Relaxed structures: Fm-3m Pt(111) on P63/mmc Zn(0001)

12 cells of Pt(111) on 13 of Zn(0001), with [1-21] along [7-5-20]; the film is strained by −1.7% and −1.7% in the plane and +2.5% along its normal. The learned potential PET-MAD placed the film on the substrate, for up to three pairs of terminations. DFT then relaxed up to 6 Å on each side of the interface, with the rest of the substrate held and the rest of the film rigid, and the same atoms of each slab alone.

The interface (Pt72Zn65), relaxed in r2SCAN+rVV10:
137
Lattice="-2.6277 9.1028 0 -6.5694 -6.8271 0 0 0 38.4" pbc="T T F"
Zn -6.577 -3.793 7.693
Zn -3.949 -3.793 7.693
Zn -7.891 -1.517 7.693
Zn -5.263 -1.517 7.693
Zn -2.636 -1.517 7.693
Zn -6.577 0.759 7.693
Zn -3.95 0.759 7.693
Zn -1.322 0.759 7.693
Zn -7.891 3.034 7.693
Zn -5.263 3.034 7.693
Zn -2.636 3.034 7.693
Zn -3.949 5.31 7.693
Zn -2.636 7.586 7.693
Zn -6.574 -5.311 10.071
Zn -5.26 -3.035 10.071
Zn -6.574 -0.759 10.071
Zn -3.947 -0.759 10.071
Zn -1.319 -0.759 10.071
Zn -7.888 1.516 10.071
Zn -5.26 1.516 10.071
Zn -2.633 1.516 10.071
Zn -6.574 3.792 10.071
Zn -3.947 3.792 10.071
Zn -1.319 3.792 10.071
Zn -5.26 6.068 10.071
Zn -2.633 6.068 10.071
Zn -6.569 -3.793 12.367
Zn -3.942 -3.793 12.367
Zn -7.883 -1.517 12.367
Zn -5.255 -1.517 12.367
Zn -2.628 -1.517 12.367
Zn -6.569 0.759 12.367
Zn -3.942 0.759 12.367
Zn -1.314 0.759 12.367
Zn -7.883 3.034 12.367
Zn -5.255 3.034 12.367
Zn -2.628 3.034 12.367
Zn -3.942 5.31 12.367
Zn -2.628 7.586 12.367
Zn -2.663 6.069 14.549
Zn -6.571 -5.306 14.648
Zn -5.267 -3.05 14.638
Zn -6.575 -0.771 14.555
Zn -1.335 -0.732 14.598
Zn -7.877 1.548 14.561
Zn -5.242 1.531 14.61
Zn -6.571 3.809 14.647
Zn -3.954 3.799 14.643
Zn -1.335 3.768 14.6
Zn -5.288 6.074 14.634
Zn -3.961 -0.753 14.652
Zn -2.635 1.522 14.667
Zn -7.964 -1.511 16.675
Zn -6.524 0.648 16.709
Zn -2.549 7.625 16.676
Zn -3.973 5.457 16.834
Zn -6.666 -3.819 16.867
Zn -3.947 -3.784 16.943
Zn -5.353 -1.623 16.863
Zn -2.574 -1.421 16.853
Zn -3.926 0.684 16.945
Zn -1.212 0.798 16.919
Zn -7.736 2.96 16.885
Zn -5.21 2.989 16.87
Zn -2.723 3.103 16.927
Pt -5.495 -3.31 19.038
Pt -2.865 -2.609 19.045
Pt -6.217 -6.017 19.105
Pt -7.472 -1.432 19.102
Pt -4.872 -0.635 19.091
Pt -2.269 0.053 19.074
Pt -6.858 1.222 19.093
Pt -4.2 2.007 19.083
Pt -1.534 2.715 19.096
Pt -6.2 3.856 19.051
Pt -3.501 4.606 19.111
Pt -2.892 7.258 19.103
Pt -5.076 -4.859 21.424
Pt -7.032 -2.971 21.45
Pt -4.414 -2.206 21.418
Pt -1.8 -1.457 21.445
Pt -3.766 0.454 21.449
Pt -5.737 2.352 21.444
Pt -5.078 4.994 21.428
Pt -6.388 -0.305 21.463
Pt -1.139 1.197 21.458
Pt -8.368 1.583 21.467
Pt -3.096 3.1 21.462
Pt -2.442 5.75 21.474
Pt -3.981 -3.728 23.748
Pt -6.608 -4.487 23.764
Pt -5.949 -1.832 23.76
Pt -3.327 -1.078 23.761
Pt -0.702 -0.316 23.771
Pt -7.92 0.069 23.771
Pt -5.292 0.826 23.768
Pt -2.668 1.578 23.772
Pt -7.266 2.726 23.762
Pt -4.639 3.478 23.763
Pt -2.008 4.235 23.773
Pt -3.984 6.131 23.763
Pt -6.14 -6.012 26.068
Pt -5.484 -3.357 26.068
Pt -2.856 -2.598 26.068
Pt -7.454 -1.46 26.068
Pt -4.827 -0.702 26.068
Pt -2.199 0.057 26.068
Pt -6.797 1.194 26.068
Pt -4.17 1.953 26.068
Pt -1.542 2.712 26.068
Pt -6.14 3.849 26.068
Pt -3.513 4.608 26.068
Pt -2.856 7.263 26.068
Pt -5.043 -4.873 28.378
Pt -7.013 -2.977 28.378
Pt -4.386 -2.218 28.378
Pt -1.758 -1.459 28.378
Pt -6.357 -0.322 28.378
Pt -3.729 0.437 28.378
Pt -1.101 1.196 28.378
Pt -8.327 1.575 28.378
Pt -5.7 2.333 28.378
Pt -3.072 3.092 28.378
Pt -5.043 4.988 28.378
Pt -2.415 5.747 28.378
Pt -6.578 -4.491 30.728
Pt -3.95 -3.733 30.728
Pt -5.921 -1.836 30.728
Pt -3.293 -1.078 30.728
Pt -0.665 -0.319 30.728
Pt -7.891 0.06 30.728
Pt -5.264 0.819 30.728
Pt -2.636 1.577 30.728
Pt -7.235 2.715 30.728
Pt -4.607 3.474 30.728
Pt -1.979 4.232 30.728
Pt -3.95 6.129 30.728

The strained slab of Fm-3m Pt(111) alone (Pt72), relaxed in r2SCAN+rVV10:
72
Lattice="-2.6277 9.1028 0 -6.5694 -6.8271 0 0 0 25.6" pbc="T T F"
Pt -6.253 -6.009 7.02
Pt -5.596 -3.354 7.021
Pt -2.968 -2.595 7.02
Pt -7.567 -1.458 7.02
Pt -4.939 -0.699 7.02
Pt -2.312 0.059 7.02
Pt -6.91 1.197 7.02
Pt -4.282 1.956 7.021
Pt -1.655 2.714 7.021
Pt -6.253 3.852 7.02
Pt -3.625 4.611 7.02
Pt -2.968 7.266 7.02
Pt -5.144 -4.862 9.349
Pt -7.114 -2.965 9.349
Pt -4.487 -2.206 9.348
Pt -1.859 -1.448 9.348
Pt -6.457 -0.31 9.349
Pt -3.829 0.449 9.348
Pt -1.202 1.207 9.348
Pt -8.428 1.586 9.348
Pt -5.801 2.345 9.349
Pt -3.173 3.104 9.349
Pt -5.144 5 9.348
Pt -2.516 5.758 9.348
Pt -6.629 -4.478 11.653
Pt -4.001 -3.72 11.653
Pt -5.972 -1.823 11.653
Pt -3.344 -1.065 11.652
Pt -0.717 -0.306 11.653
Pt -7.943 0.073 11.653
Pt -5.315 0.832 11.653
Pt -2.687 1.59 11.653
Pt -7.286 2.728 11.653
Pt -4.658 3.487 11.653
Pt -2.03 4.246 11.653
Pt -4.001 6.142 11.653
Pt -6.158 -5.991 13.952
Pt -5.501 -3.336 13.952
Pt -2.873 -2.578 13.952
Pt -7.472 -1.44 13.952
Pt -4.844 -0.681 13.952
Pt -2.216 0.077 13.952
Pt -6.815 1.215 13.952
Pt -4.187 1.974 13.952
Pt -1.559 2.732 13.952
Pt -6.158 3.87 13.952
Pt -3.53 4.629 13.952
Pt -2.873 7.284 13.952
Pt -5.06 -4.852 16.262
Pt -7.031 -2.956 16.262
Pt -4.403 -2.197 16.262
Pt -1.775 -1.439 16.262
Pt -6.374 -0.301 16.262
Pt -3.746 0.458 16.262
Pt -1.118 1.216 16.262
Pt -8.345 1.595 16.262
Pt -5.717 2.354 16.262
Pt -3.089 3.113 16.262
Pt -5.06 5.009 16.262
Pt -2.432 5.768 16.262
Pt -6.595 -4.471 18.612
Pt -3.967 -3.712 18.612
Pt -5.938 -1.815 18.612
Pt -3.31 -1.057 18.612
Pt -0.682 -0.298 18.612
Pt -7.909 0.081 18.612
Pt -5.281 0.84 18.612
Pt -2.653 1.598 18.612
Pt -7.252 2.736 18.612
Pt -4.624 3.495 18.612
Pt -1.996 4.253 18.612
Pt -3.967 6.15 18.612
